Relaxed structures from a DFT study of SiMe3Cl adsorbed on aminated monoclinic HfO2(001), with 3.8 bridging NH2 and 3.8 bridging OH per nm²

They can include metastable forms and reference structures, such as a clean host or a free molecule. Learned potentials proposed many of the starting structures, and made any amorphous part.

A slab (C3ClH33Hf32N8O64Si), relaxed in r2SCAN+rVV10 with the first 40 atoms held:
142
Lattice="10.179 0 0 0 10.3684 0 0 0 33" pbc="T T F"
H 4.284 1.05 5.001
H 9.373 1.047 5
H 4.287 6.232 5
H 9.374 6.232 5.001
H 3.098 2.048 5.49
H 8.188 2.046 5.488
H 3.101 7.231 5.486
H 8.187 7.23 5.488
N 3.767 1.36 5.815
N 8.857 1.359 5.814
N 3.769 6.543 5.813
N 8.856 6.543 5.814
O 4.429 3.962 6.258
O 9.518 3.962 6.258
O 4.428 9.146 6.258
O 9.518 9.146 6.258
H 0.518 0.019 6.366
H 5.608 0.019 6.365
H 0.519 5.203 6.365
H 5.607 5.203 6.369
O 1.145 0.739 6.639
O 6.234 0.739 6.64
O 1.146 5.925 6.638
O 6.234 5.923 6.642
Hf 2.993 4.974 7.156
Hf 8.082 4.974 7.157
Hf 2.992 10.159 7.157
Hf 8.082 10.158 7.157
Hf 5.071 2.413 7.383
Hf 10.161 2.412 7.382
Hf 5.071 7.597 7.383
Hf 10.16 7.596 7.383
O 1.775 3.385 7.637
O 6.864 3.384 7.637
O 1.775 8.568 7.637
O 6.864 8.569 7.637
O 3.574 1.24 8.471
O 8.664 1.239 8.471
O 3.574 6.424 8.47
O 8.663 6.423 8.471
O 4.034 3.892 8.779
O 9.131 3.897 8.775
O 4.043 9.082 8.767
O 9.124 9.079 8.788
O 0.781 1.69 9.325
O 5.876 1.691 9.318
O 0.786 6.871 9.322
O 5.873 6.874 9.323
Hf 2.461 7.968 9.648
Hf 2.458 2.779 9.664
Hf 7.557 2.773 9.652
Hf 7.548 7.961 9.664
Hf 4.704 0.228 10.103
Hf 9.783 0.228 10.116
Hf 4.7 5.402 10.102
Hf 9.797 5.409 10.113
O 1.323 4.295 10.389
O 6.411 4.291 10.362
O 1.313 9.489 10.36
O 6.422 9.499 10.363
O 3.135 1.342 11.047
O 3.124 6.516 11.044
O 8.215 1.341 11.054
O 8.227 6.525 11.053
O 8.721 3.843 11.334
O 3.615 9.028 11.302
O 3.628 3.85 11.359
O 8.708 9.047 11.382
O 0.356 0.893 12.003
O 5.438 0.881 12.001
O 0.349 6.06 12.008
O 5.442 6.052 11.976
Hf 2.067 4.945 12.31
Hf 7.142 4.931 12.262
Hf 2.067 10.149 12.256
Hf 7.141 10.145 12.285
Hf 4.291 2.407 12.742
Hf 9.387 2.412 12.721
Hf 4.249 7.55 12.664
Hf 9.384 7.575 12.731
O 5.998 3.456 13.04
O 5.969 8.641 12.975
O 0.879 8.683 13.015
O 0.911 3.459 13.051
O 2.727 1.273 13.616
O 7.846 1.257 13.623
O 7.756 6.437 13.616
O 2.697 6.47 13.62
O 8.294 3.937 13.916
O 3.212 9.119 13.865
O 3.21 3.948 13.98
O 8.242 9.099 14.05
O 4.949 6.923 14.611
O 5.037 1.726 14.712
O 10.077 6.979 14.658
O 10.073 1.792 14.761
Hf 1.682 7.941 14.943
Hf 6.651 7.865 14.881
Hf 1.702 2.76 15.002
Hf 6.802 2.756 14.979
Hf 3.8 0.174 15.213
Hf 8.834 5.453 15.24
Hf 8.898 0.237 15.268
Hf 3.718 5.438 15.413
O 5.584 4.324 15.633
O 0.467 4.439 15.66
O 0.56 9.624 15.686
O 5.745 9.585 15.733
H 6.33 0.001 15.941
H 1.09 5.174 15.946
H 1.208 10.333 15.957
O 2.366 1.179 16.116
O 2.128 6.388 16.111
O 7.443 1.232 16.162
O 7.697 6.793 16.176
H 5.892 4.798 16.425
N 3.05 8.955 16.515
N 2.864 3.784 16.62
N 8.014 3.912 16.589
H 8.73 3.277 16.925
H 3.689 8.241 16.865
H 3.545 3.128 16.987
H 8.498 8.314 16.987
N 8.448 9.322 17.196
H 2.542 9.277 17.332
H 2.356 4.144 17.42
H 7.505 4.215 17.414
H 7.466 9.486 17.412
Cl 4.792 6.264 17.648
H 0.844 0.989 17.869
H 0.944 7.97 18.089
H 9.457 1.698 18.329
C 0.021 0.936 18.586
Si 9.364 9.644 18.712
C 0.341 8.21 18.968
H 9.942 7.316 19.218
H 0.428 1.213 19.563
H 1.028 8.395 19.797
H 7.39 0.172 19.907
H 7.514 8.791 20.125
C 8.091 9.717 20.072
H 8.56 9.876 21.046
